Relaxed point defects in MgNB3 (Immm)

Each is one defect in a periodic cell, named by the atoms that it adds and removes. Nearby atoms may have rearranged, and its site needn't be the most stable one. Unless it was free, the lattice is the bulk crystal's, which may come from another functional.

One N vacancy (B54Mg18N17), relaxed in r2SCAN:
89
Lattice="-6.3184 -6.0351 -5.2476 6.3184 6.0351 -5.2476 -12.6368 -24.1403 0" pbc="T T T"
B -8.397 -16.955 -9.657
B -8.361 -15.286 -9.66
B -4.212 -8.826 -9.731
B -4.212 -7.173 -9.629
B -12.632 -23.281 -9.481
B 0.005 -0.859 -9.481
N -4.212 -10 -8.793
Mg -10.531 -21.816 -8.737
N -4.212 -6.035 -8.666
N -8.366 -14.183 -8.636
Mg -6.289 -13.686 -8.611
Mg -6.289 -10.454 -8.611
N -0.058 -2.113 -8.636
Mg -10.531 -18.105 -8.461
Mg -2.113 -6.035 -8.256
Mg -4.212 -8.293 -7.37
Mg -8.368 -15.818 -7.226
Mg -0.057 -3.748 -7.226
N -10.531 -20.191 -7.141
N -6.261 -12.07 -7.13
N -2.153 -7.955 -7.014
N -2.153 -4.115 -7.014
Mg -12.643 -24.14 -6.889
Mg -8.418 -12.07 -6.889
Mg -4.212 -12.07 -6.593
B -14.762 -25.327 -6.165
B -10.531 -21.402 -6.205
B -10.531 -18.963 -6.213
B -10.531 -17.248 -6.213
B -6.299 -13.256 -6.165
B -6.299 -10.884 -6.165
B -6.305 -14.954 -6.148
B -6.305 -9.186 -6.148
B -2.12 -2.884 -6.148
B 2.106 -0.922 -6.124
B 2.106 0.922 -6.124
B -6.272 -6.864 -5.98
B -2.153 -6.864 -5.98
B -2.153 -5.206 -5.98
B -11.795 -22.236 -5.362
B -9.267 -13.975 -5.362
B 0.842 -1.905 -5.362
B 3.37 1.905 -5.362
B -16.005 -26.154 -5.261
B -13.468 -22.163 -5.337
B -11.803 -18.105 -5.272
B -9.258 -18.105 -5.272
B -5.056 -14.084 -5.261
B -7.594 -14.047 -5.337
B -7.594 -10.093 -5.337
B -5.056 -10.057 -5.261
B -3.368 -10.057 -5.261
B -0.831 -1.977 -5.337
B -7.568 -18.105 -5.151
B -0.856 -6.035 -5.151
B -5.042 -6.035 -5.049
B -3.383 -6.035 -5.049
B -10.531 -21.35 -4.483
B -10.531 -18.97 -4.471
B -10.531 -17.241 -4.471
B -14.715 -25.291 -4.41
B -6.382 -14.889 -4.412
B -6.346 -13.221 -4.41
B -6.346 -10.919 -4.41
B -6.382 -9.251 -4.412
B -2.042 -2.819 -4.412
B 2.106 1.138 -4.382
B -2.111 -6.894 -4.233
B -2.111 -5.176 -4.233
N -14.706 -24.14 -3.466
N -10.531 -20.176 -3.545
N -6.355 -12.07 -3.466
Mg -4.212 -8.36 -3.489
Mg -8.454 -19.721 -3.364
Mg -8.454 -16.489 -3.364
N -6.377 -15.992 -3.388
N -2.048 -3.922 -3.388
Mg 0.007 0 -3.008
Mg -10.531 -21.883 -2.122
Mg -6.375 -14.357 -1.978
Mg -2.049 -2.287 -1.978
N -8.482 -18.105 -1.882
N -4.212 -9.984 -1.894
N -12.59 -22.22 -1.767
N 0.046 -1.92 -1.767
B -4.212 -8.774 -0.957
B -8.444 -16.919 -0.917
B -8.438 -15.222 -0.901
B -12.59 -23.311 -0.732
